Relaxed structures from a DFT study of a vacancy of C next to a vacancy of C in C (Fd-3m)

They can include metastable forms and reference structures, such as a clean host or a free molecule. Learned potentials proposed many of the starting structures, and made any amorphous part.

A periodic cell (C254, net moment 2 μB), relaxed in r2SCAN:
254
Lattice="-7.1201 7.1201 7.1201 7.1201 -7.1201 7.1201 7.1201 7.1201 -7.1201" pbc="T T T"
C 7.119 7.119 -7.12
C 6.229 6.229 -6.23
C 5.34 7.12 -5.339
C 8.01 6.227 -4.451
C 6.229 4.45 -4.45
C 4.45 6.23 -4.45
C 3.56 3.561 -3.56
C 7.119 3.56 -3.56
C 5.339 5.341 -3.559
C 8.895 5.339 -3.557
C 3.559 7.121 -3.56
C 2.669 2.672 -2.669
C 6.229 2.671 -2.67
C 9.79 2.67 -2.67
C 8.008 4.448 -2.669
C 4.449 4.451 -2.67
C 6.229 6.232 -2.668
C 4.449 8.012 -2.668
C 2.669 9.792 -2.67
C 3.558 1.782 -1.779
C 7.119 1.78 -1.78
C 10.68 1.78 -1.779
C 1.781 3.561 -1.777
C 5.339 3.561 -1.78
C 8.899 3.56 -1.779
C 3.559 5.341 -1.78
C 7.119 5.341 -1.779
C 5.339 7.124 -1.777
C 3.558 8.902 -1.781
C 2.659 0.899 -0.889
C 6.229 0.891 -0.891
C 9.791 0.89 -0.89
C 0.888 2.673 -0.888
C 4.449 2.671 -0.89
C 8.01 2.67 -0.89
C 2.67 4.451 -0.888
C 6.229 4.451 -0.889
C 4.449 6.233 -0.889
C 2.668 8.012 -0.89
C 2.668 11.569 -0.884
C 0.889 13.349 -0.889
C 3.472 10.63 -0.057
C 10.68 0 0
C 1.776 1.783 0.001
C 5.339 1.778 -0.001
C 8.901 1.781 -0.001
C -0.001 3.561 0.001
C 3.56 3.56 0.001
C 7.12 3.56 0
C 1.78 5.341 0.001
C 5.339 5.342 0
C 3.559 7.123 0.001
C 1.768 8.893 -0.001
C 1.778 12.456 -0.002
C 6.276 -0.849 0.906
C 0.89 0.888 0.889
C 4.448 0.886 0.885
C 8.014 0.893 0.889
C 11.57 0.891 0.891
C -0.89 2.67 0.891
C 2.669 2.669 0.89
C 6.229 2.669 0.888
C 9.791 2.671 0.891
C 0.89 4.45 0.891
C 4.45 4.451 0.889
C 8.01 4.45 0.891
C -0.892 6.229 0.891
C 2.67 6.232 0.89
C 6.229 6.232 0.89
C 0.885 8.007 0.89
C 4.448 8.017 0.891
C 2.667 9.797 0.887
C 0.889 11.569 0.89
C 5.334 -0.026 1.748
C 3.513 -1.764 1.821
C 10.68 -1.78 1.78
C 1.779 -0.004 1.78
C 8.899 -0.001 1.778
C 0 1.779 1.781
C 3.561 1.776 1.778
C 7.118 1.776 1.776
C 10.68 1.781 1.782
C -1.78 3.561 1.783
C 1.781 3.56 1.78
C 5.339 3.559 1.778
C 8.9 3.56 1.781
C 0 5.34 1.782
C 3.561 5.341 1.779
C 7.119 5.341 1.78
C -1.781 7.119 1.782
C 1.779 7.121 1.781
C 5.339 7.123 1.78
C -0.002 8.898 1.781
C 3.561 8.908 1.777
C 1.775 10.677 1.778
C -0.001 12.459 1.78
C 4.455 -0.922 2.644
C 9.79 -2.67 2.669
C 8.01 -0.89 2.666
C -0.89 0.89 2.671
C 2.672 0.884 2.667
C 6.23 0.884 2.665
C 9.79 0.89 2.67
C -2.67 2.672 2.674
C 0.891 2.668 2.67
C 4.449 2.667 2.667
C 8.009 2.669 2.669
C 2.672 4.45 2.668
C 6.228 4.45 2.668
C -0.89 4.45 2.674
C -2.67 6.23 2.674
C 0.89 6.23 2.672
C 4.45 6.232 2.669
C -0.891 8.009 2.672
C 2.671 8.014 2.669
C 0.888 9.79 2.67
C 2.677 11.562 2.66
C 3.56 -3.562 3.562
C 7.13 -3.559 3.57
C 5.341 -1.785 3.557
C 8.899 -1.782 3.558
C -0.001 0 3.561
C 3.559 -0.006 3.555
C 7.118 -0.004 3.554
C -1.78 1.781 3.563
C 1.78 1.778 3.56
C 5.338 1.774 3.554
C 8.899 1.78 3.558
C -3.557 3.564 3.568
C 0.001 3.56 3.562
C 3.561 3.558 3.558
C 7.116 3.559 3.556
C -1.779 5.341 3.567
C 1.784 5.34 3.557
C 5.339 5.34 3.559
C -3.56 7.121 3.562
C -0.002 7.118 3.565
C 3.56 7.122 3.559
C -1.781 8.903 3.559
C 1.779 8.9 3.56
C 5.341 8.895 3.569
C 4.45 -2.672 4.448
C 2.671 -0.894 4.447
C 6.228 -0.893 4.446
C 9.789 -0.889 4.449
C 0.89 0.888 4.45
C 4.451 0.884 4.445
C 8.009 0.889 4.448
C 2.672 2.667 4.448
C 6.229 2.667 4.446
C 0.901 4.449 4.443
C 4.45 4.449 4.449
C 8.005 4.45 4.446
C 2.671 6.23 4.449
C -2.672 8.019 4.445
C 6.231 -4.45 4.453
C 8.013 -2.669 4.454
C -0.889 2.669 4.453
C -2.664 4.457 4.465
C -4.453 6.232 4.452
C -0.893 6.227 4.458
C 6.229 6.23 4.45
C 0.89 8.01 4.451
C 4.45 8.008 4.453
C 7.12 -5.34 5.342
C 5.34 -3.56 5.341
C 3.561 -1.782 5.339
C 7.12 -1.78 5.34
C 1.781 -0.002 5.339
C 5.34 -0.003 5.338
C 8.899 0 5.339
C 0 1.78 5.343
C 3.561 1.776 5.337
C 7.117 1.778 5.337
C 1.783 3.557 5.34
C 5.339 3.558 5.338
C 8.889 3.562 5.331
C 0.002 5.337 5.347
C 3.561 5.339 5.339
C 7.118 5.339 5.339
C -5.342 7.121 5.342
C -1.783 7.118 5.35
C 1.781 7.119 5.34
C 5.34 7.119 5.342
C -1.779 3.58 5.365
C -3.544 5.341 5.364
C 6.23 -6.231 6.231
C 4.45 -4.45 6.231
C 2.67 -2.67 6.23
C 6.229 -2.67 6.231
C 0.889 -0.889 6.23
C 4.45 -0.892 6.229
C 8.009 -0.89 6.23
C -0.894 0.897 6.234
C 2.673 0.886 6.229
C 6.228 0.888 6.228
C 0.9 2.66 6.232
C 4.45 2.667 6.228
C 8.006 2.669 6.228
C -0.802 4.393 6.18
C 2.672 4.449 6.229
C 6.229 4.449 6.229
C 0.894 6.228 6.228
C 4.45 6.229 6.231
C -2.729 6.314 6.184
C -2.672 2.694 6.251
C 5.34 -5.34 7.121
C 3.56 -3.56 7.121
C 1.779 -1.78 7.121
C 5.339 -1.781 7.121
C -0.002 0.003 7.121
C 3.561 -0.002 7.12
C 7.117 -0.003 7.12
C -1.787 1.794 7.128
C 1.784 1.776 7.12
C 5.339 1.778 7.119
C 0 3.566 7.12
C 3.56 3.559 7.119
C 7.117 3.559 7.119
C 1.78 5.339 7.119
C 5.339 5.339 7.12
C -3.557 7.117 7.119
C -0.008 7.109 7.112
C 4.45 -2.67 8.012
C 2.67 -0.891 8.011
C 0.89 0.891 8.01
C 4.45 0.889 8.011
C -0.907 2.693 8.011
C 2.671 2.669 8.01
C 6.229 2.669 8.01
C 0.891 4.448 8.006
C 4.45 4.449 8.009
C -4.434 6.205 8.001
C 2.671 6.229 8.009
C 3.56 -1.78 8.903
C 1.78 0 8.901
C 0.002 1.782 8.903
C 3.56 1.78 8.9
C 1.78 3.561 8.899
C 5.339 3.56 8.9
C -0.017 5.331 8.875
C -1.721 3.513 8.985
C 2.671 -2.669 9.794
C 0.889 -0.889 9.79
C -0.891 0.892 9.791
C 2.67 0.89 9.791
C -2.668 2.679 9.789
C 0.891 2.671 9.791
C 4.449 2.672 9.789
C -0.894 4.449 9.788
C 1.779 -1.78 10.681
C -0.001 0 10.681
C 1.781 1.78 10.681
C 0.888 0.891 11.571

A periodic cell (C254, net moment 2 μB), relaxed in HSE06:
254
Lattice="-7.0907 7.0907 7.0907 7.0907 -7.0907 7.0907 7.0907 7.0907 -7.0907" pbc="T T T"
C 7.089 7.09 -7.091
C 6.203 6.204 -6.204
C 5.318 7.091 -5.317
C 6.203 4.432 -4.431
C 4.431 6.205 -4.431
C 7.977 6.201 -4.433
C 3.545 3.546 -3.545
C 7.089 3.545 -3.545
C 10.636 3.543 -3.543
C 5.317 5.319 -3.544
C 8.859 5.316 -3.543
C 3.544 7.092 -3.545
C 2.658 2.661 -2.658
C 6.203 2.66 -2.659
C 9.749 2.659 -2.658
C 4.431 4.433 -2.658
C 7.975 4.43 -2.658
C 6.204 6.206 -2.657
C 4.431 7.98 -2.657
C 2.657 9.752 -2.658
C 3.544 1.775 -1.772
C 7.09 1.773 -1.773
C 10.636 1.772 -1.771
C 1.774 3.547 -1.77
C 5.317 3.546 -1.772
C 8.863 3.545 -1.772
C 3.545 5.319 -1.772
C 7.089 5.319 -1.772
C 5.317 7.095 -1.77
C 3.544 8.867 -1.772
C 2.648 0.895 -0.885
C 6.203 0.888 -0.888
C 9.751 0.886 -0.886
C 0.884 2.662 -0.885
C 4.431 2.66 -0.886
C 7.977 2.659 -0.886
C 2.659 4.433 -0.885
C 6.204 4.433 -0.886
C 0.885 6.204 -0.886
C 4.431 6.207 -0.885
C 2.657 7.979 -0.886
C 2.655 11.523 -0.882
C 0.884 13.294 -0.886
C 3.456 10.59 -0.053
C 3.546 -0.001 0
C 10.636 0 0.001
C 1.768 1.776 0.001
C 5.317 1.771 -0.001
C 8.864 1.773 -0.001
C -0.001 3.547 0.001
C 3.545 3.546 0.001
C 7.09 3.545 0
C 1.772 5.319 0.001
C 5.317 5.32 0
C 3.544 7.094 0.001
C 1.761 8.857 -0.001
C 1.769 12.405 -0.002
C 6.249 -0.849 0.897
C 0.886 0.884 0.885
C 4.429 0.883 0.882
C 7.981 0.889 0.885
C 11.522 0.887 0.888
C -0.887 2.659 0.888
C 2.658 2.659 0.886
C 6.203 2.658 0.885
C 9.75 2.66 0.888
C 0.886 4.432 0.888
C 4.432 4.432 0.886
C 7.977 4.432 0.887
C -0.888 6.203 0.888
C 2.659 6.206 0.887
C 6.203 6.207 0.887
C 0.881 7.974 0.887
C 4.43 7.984 0.888
C 2.654 9.755 0.885
C 0.884 11.521 0.886
C 5.311 -0.026 1.74
C 3.499 -1.762 1.811
C 10.636 -1.773 1.773
C 1.773 -0.005 1.772
C 8.862 -0.001 1.77
C 0 1.771 1.774
C 3.546 1.769 1.77
C 7.089 1.769 1.768
C 10.636 1.774 1.775
C -1.773 3.546 1.776
C 1.773 3.545 1.773
C 5.317 3.544 1.771
C 8.863 3.545 1.774
C 0 5.318 1.775
C 3.546 5.319 1.771
C 7.09 5.319 1.772
C -1.774 7.09 1.775
C 1.772 7.092 1.773
C 5.317 7.094 1.773
C -0.003 8.861 1.773
C 3.546 8.871 1.77
C 1.767 10.632 1.772
C -0.002 12.407 1.772
C 4.438 -0.919 2.633
C 2.664 11.511 2.65
C 6.203 -2.66 2.659
C 9.75 -2.659 2.658
C 7.976 -0.887 2.654
C -0.886 0.886 2.66
C 2.661 0.88 2.655
C 6.204 0.879 2.652
C 9.749 0.887 2.659
C -2.659 2.661 2.663
C 0.887 2.657 2.659
C 4.431 2.656 2.656
C 7.975 2.658 2.658
C -0.886 4.432 2.663
C 2.661 4.431 2.657
C 6.202 4.431 2.657
C -2.659 6.204 2.663
C 0.886 6.205 2.661
C 4.432 6.206 2.658
C -0.888 7.976 2.661
C 2.66 7.981 2.658
C 0.884 9.749 2.659
C 5.32 -1.778 3.543
C 8.862 -1.774 3.543
C 0 0 3.546
C 3.545 -0.008 3.539
C 7.088 -0.004 3.539
C -1.773 1.774 3.549
C 1.773 1.77 3.545
C 5.316 1.766 3.539
C 8.862 1.772 3.544
C 0.001 3.546 3.548
C 3.546 3.543 3.543
C 7.087 3.544 3.541
C 1.777 5.318 3.542
C 5.317 5.318 3.544
C -3.546 7.091 3.548
C -0.002 7.089 3.55
C 3.546 7.092 3.545
C -1.773 8.866 3.544
C 1.772 8.864 3.546
C 7.1 -3.544 3.555
C -3.543 3.549 3.553
C -1.772 5.319 3.553
C 5.318 8.858 3.554
C 6.205 -4.431 4.434
C 4.431 -2.661 4.43
C 7.981 -2.658 4.436
C 2.66 -0.891 4.428
C 6.203 -0.889 4.428
C 9.749 -0.885 4.431
C 0.887 0.885 4.432
C 4.433 0.879 4.426
C 7.976 0.885 4.429
C -0.886 2.659 4.436
C 2.661 2.656 4.43
C 6.203 2.656 4.427
C -2.653 4.439 4.446
C 0.897 4.431 4.425
C 4.432 4.431 4.43
C 7.971 4.431 4.427
C -4.434 6.206 4.434
C -0.888 6.202 4.439
C 2.661 6.205 4.43
C 6.203 6.204 4.432
C -2.66 7.986 4.427
C 0.886 7.977 4.432
C 4.431 7.975 4.435
C 7.09 -5.317 5.32
C 5.318 -3.545 5.319
C 3.546 -1.775 5.317
C 7.09 -1.773 5.318
C 1.773 -0.002 5.317
C 5.318 -0.003 5.316
C 8.862 0 5.317
C 0.001 1.773 5.321
C 3.546 1.768 5.315
C 7.088 1.771 5.315
C 1.776 3.543 5.318
C 5.317 3.543 5.315
C 8.853 3.547 5.309
C -1.772 3.566 5.343
C -3.531 5.319 5.341
C 0.004 5.317 5.324
C 3.546 5.317 5.317
C 7.088 5.317 5.317
C -5.32 7.092 5.32
C -1.774 7.091 5.326
C 1.774 7.091 5.317
C 5.318 7.089 5.32
C 6.204 -6.205 6.206
C 4.431 -4.432 6.205
C 2.659 -2.659 6.205
C 6.203 -2.659 6.205
C 0.885 -0.886 6.205
C 4.432 -0.888 6.204
C -0.89 0.894 6.209
C 2.662 0.882 6.203
C 6.203 0.884 6.203
C 0.896 2.65 6.207
C -2.661 2.684 6.225
C 4.432 2.656 6.202
C 7.973 2.658 6.202
C -0.798 4.378 6.158
C 2.661 4.43 6.203
C 6.203 4.43 6.203
C 0.891 6.203 6.201
C 4.432 6.203 6.205
C -2.716 6.288 6.16
C 5.318 -5.318 7.092
C 3.545 -3.545 7.092
C 1.772 -1.772 7.091
C 5.317 -1.774 7.092
C -0.002 0.003 7.092
C 3.546 -0.002 7.091
C 7.087 -0.003 7.091
C -1.779 1.787 7.099
C 1.778 1.768 7.091
C 5.317 1.771 7.09
C 0.003 3.549 7.092
C 3.546 3.544 7.09
C 7.088 3.544 7.09
C 1.774 5.317 7.09
C 5.317 5.317 7.09
C -0.006 7.081 7.08
C 4.431 -2.659 7.979
C 2.659 -0.887 7.978
C 0.886 0.887 7.977
C 4.432 0.885 7.978
C -0.902 2.681 7.978
C 2.66 2.657 7.977
C 6.203 2.658 7.977
C 0.889 4.429 7.974
C 4.432 4.431 7.976
C -4.417 6.18 7.967
C 2.66 6.204 7.976
C -0.016 5.307 8.839
C 3.545 -1.773 8.866
C 1.772 0 8.865
C 0.001 1.775 8.866
C 3.546 1.772 8.864
C -1.717 3.501 8.948
C 1.774 3.546 8.863
C 5.317 3.546 8.863
C 4.431 2.661 9.749
C 2.66 -2.658 9.753
C 0.886 -0.886 9.75
C -0.887 0.888 9.751
C 2.659 0.886 9.751
C -2.659 2.667 9.75
C 0.888 2.66 9.751
C 1.772 -1.773 10.637
C -0.001 0 10.636
C 1.773 1.773 10.637
C 0.885 0.887 11.523

A periodic cell (C254), relaxed in HSE06:
254
Lattice="-7.0907 7.0907 7.0907 7.0907 -7.0907 7.0907 7.0907 7.0907 -7.0907" pbc="T T T"
C 5.319 7.092 -5.32
C 4.433 6.202 -4.434
C 7.975 6.204 -4.434
C 3.545 3.546 -3.546
C 7.09 3.547 -3.541
C 10.634 3.545 -3.546
C 5.319 5.316 -3.547
C 8.861 5.318 -3.547
C 3.549 7.089 -3.55
C 3.544 10.634 -3.544
C 2.657 2.665 -2.657
C 6.204 2.659 -2.657
C 9.751 2.66 -2.656
C 4.434 4.431 -2.659
C 7.976 4.433 -2.657
C 2.653 6.191 -2.654
C 6.204 6.204 -2.66
C 4.429 7.974 -2.658
C 2.655 9.741 -2.655
C 3.544 1.775 -1.772
C 7.091 1.773 -1.771
C 10.639 1.775 -1.77
C 5.32 3.545 -1.772
C 8.864 3.546 -1.771
C 1.77 3.557 -1.77
C 3.551 5.315 -1.773
C 7.091 5.319 -1.772
C 1.816 7.095 -1.816
C 5.318 7.089 -1.772
C 3.54 8.855 -1.771
C 1.767 10.623 -1.767
C 2.657 0.889 -0.886
C 6.204 0.886 -0.886
C 9.752 0.888 -0.885
C 0.888 2.67 -0.888
C 4.435 2.658 -0.886
C 7.978 2.659 -0.885
C 2.663 4.443 -0.885
C 6.205 4.432 -0.885
C 4.433 6.203 -0.885
C 2.638 7.942 -0.876
C 0.877 9.728 -0.877
C 4.427 9.743 -0.885
C 2.655 11.515 -0.886
C 0.885 13.294 -0.886
C 0 0.002 0
C 3.542 0 -0.001
C 7.09 0 0
C 10.638 0.001 0.001
C 1.771 1.778 -0.001
C 5.319 1.771 0
C 8.865 1.774 0.001
C 3.555 3.542 0.001
C 7.091 3.545 0.001
C 0.008 3.568 -0.008
C 5.321 5.318 0.002
C 3.549 7.086 0.005
C 1.75 8.83 0.005
C 5.317 8.862 0
C -0.002 10.625 0.002
C 3.541 10.63 0
C 1.77 12.405 -0.001
C 1.864 5.283 0.056
C 9.751 -0.886 0.886
C 0.885 0.89 0.884
C 4.43 0.887 0.885
C 7.978 0.886 0.887
C 11.524 0.889 0.886
C -0.882 2.673 0.881
C 2.659 2.664 0.885
C 6.205 2.658 0.887
C 9.752 2.661 0.888
C 4.437 4.432 0.89
C 7.977 4.43 0.889
C 0.891 4.465 0.865
C -0.931 6.2 0.93
C 2.669 6.206 0.893
C 6.206 6.204 0.888
C 4.433 7.975 0.888
C -0.885 9.738 0.885
C 2.658 9.741 0.889
C 0.884 11.517 0.886
C -0.886 13.294 0.886
C 0.942 8.012 0.979
C 1.769 0.001 1.769
C 5.315 0 1.77
C 8.863 -0.001 1.772
C 0 1.78 1.769
C 3.543 1.774 1.771
C 7.09 1.771 1.773
C 10.637 1.774 1.773
C 5.32 3.544 1.774
C 8.864 3.543 1.775
C -1.769 3.554 1.769
C 1.774 3.554 1.773
C 3.56 5.32 1.786
C 7.092 5.317 1.775
C 0.01 5.353 1.752
C -1.768 7.104 1.768
C 1.779 7.089 1.784
C 5.321 7.09 1.776
C 0.001 8.852 1.778
C 3.547 8.86 1.776
C -1.772 10.63 1.771
C 1.77 10.631 1.773
C -0.001 12.406 1.771
C 4.422 -0.886 2.65
C 7.976 -0.888 2.657
C -0.887 0.889 2.657
C 2.653 0.888 2.654
C 6.203 0.885 2.657
C 9.749 0.883 2.661
C -2.659 2.661 2.658
C 0.885 2.665 2.656
C 4.43 2.659 2.658
C 7.975 2.653 2.663
C -0.886 4.441 2.655
C 2.662 4.435 2.661
C 6.206 4.429 2.663
C 9.749 4.43 2.661
C -2.664 6.207 2.664
C 0.891 6.209 2.663
C 4.441 6.204 2.668
C -0.887 7.98 2.666
C 2.671 7.975 2.675
C -2.66 9.749 2.66
C 0.886 9.753 2.67
C -0.886 11.52 2.658
C 2.657 11.521 2.657
C 5.305 -1.771 3.53
C 8.863 -1.775 3.539
C -0.001 0.001 3.543
C 3.535 0 3.537
C 7.085 -0.005 3.542
C -1.774 1.774 3.544
C 1.77 1.775 3.542
C 5.314 1.769 3.543
C 3.545 3.545 3.547
C 7.091 3.539 3.549
C 0.001 3.552 3.542
C -1.773 5.322 3.544
C 1.773 5.32 3.548
C 8.863 5.315 3.548
C -3.548 7.093 3.548
C 0 7.092 3.548
C -1.774 8.864 3.548
C 8.862 1.764 3.55
C 5.323 5.317 3.551
C 3.554 7.091 3.555
C 1.775 8.863 3.551
C 6.206 -4.427 4.432
C 4.429 -2.656 4.429
C 7.975 -2.648 4.427
C 2.655 -0.886 4.429
C 6.197 -0.884 4.421
C 0.884 0.888 4.429
C 4.416 0.885 4.419
C -0.888 2.661 4.429
C 2.656 2.66 4.43
C 6.202 2.651 4.432
C -2.661 4.43 4.432
C 0.886 4.434 4.432
C 4.433 4.43 4.434
C 7.976 4.424 4.436
C -4.434 6.203 4.434
C -0.887 6.206 4.433
C 2.661 6.205 4.435
C 6.207 6.203 4.436
C -2.661 7.979 4.434
C 0.887 7.977 4.435
C 4.437 7.978 4.437
C 7.966 0.851 4.453
C 7.034 -1.808 5.226
C 7.092 -5.312 5.319
C 5.318 -3.537 5.316
C 3.543 -1.771 5.317
C 1.77 0.001 5.317
C 5.306 -0.002 5.311
C 7.085 1.739 5.34
C -0.001 1.774 5.316
C 3.539 1.772 5.315
C -1.776 3.543 5.317
C 1.771 3.546 5.318
C 5.317 3.54 5.32
C -3.549 5.315 5.318
C -0.002 5.318 5.318
C 3.546 5.318 5.32
C 7.091 5.314 5.321
C -5.32 7.091 5.319
C -1.775 7.091 5.319
C 1.774 7.091 5.32
C 5.321 7.092 5.322
C 6.112 0.922 6.149
C 6.206 -6.201 6.206
C 4.435 -4.425 6.205
C 2.659 -2.657 6.205
C 6.226 -2.626 6.199
C 0.885 -0.886 6.205
C 4.427 -0.881 6.2
C -0.887 0.886 6.204
C 2.655 0.887 6.203
C 0.884 2.659 6.203
C 4.421 2.663 6.204
C -0.889 4.43 6.204
C 2.657 4.433 6.205
C 6.205 4.426 6.206
C -2.662 6.203 6.204
C 0.886 6.205 6.205
C 4.434 6.204 6.206
C 5.321 -5.311 7.09
C 3.549 -3.539 7.09
C 1.772 -1.772 7.092
C 5.338 -1.738 7.08
C 0 0 7.091
C 3.542 0.001 7.09
C 1.77 1.773 7.09
C 5.313 1.762 7.089
C -0.002 3.545 7.09
C 3.541 3.547 7.091
C -1.776 5.317 7.089
C 1.772 5.319 7.09
C 5.319 5.315 7.091
C 4.436 -2.65 7.976
C 2.657 -0.885 7.977
C 0.885 0.886 7.977
C 4.425 0.889 7.977
C -0.888 2.658 7.976
C 2.656 2.659 7.977
C -2.663 4.429 7.975
C 0.885 4.432 7.976
C 4.432 4.429 7.976
C -4.436 6.203 7.974
C -0.889 6.204 7.975
C 3.547 -1.769 8.863
C 1.772 0 8.865
C 0 1.771 8.862
C 3.542 1.773 8.864
C -1.775 3.544 8.861
C 1.771 3.545 8.861
C -3.551 5.317 8.858
C -0.002 5.318 8.86
C 3.546 5.316 8.862
C 0.885 2.658 9.746
C -0.89 4.432 9.744
C 2.659 4.431 9.747
C 0.886 -0.888 9.752
C -0.885 0.887 9.751
C 2.657 0.888 9.752
C -2.658 2.659 9.751
C 0.001 0 10.639
C -1.771 1.774 10.638
C 1.771 1.775 10.637
C -0.001 3.542 10.626
C 0.886 0.889 11.524
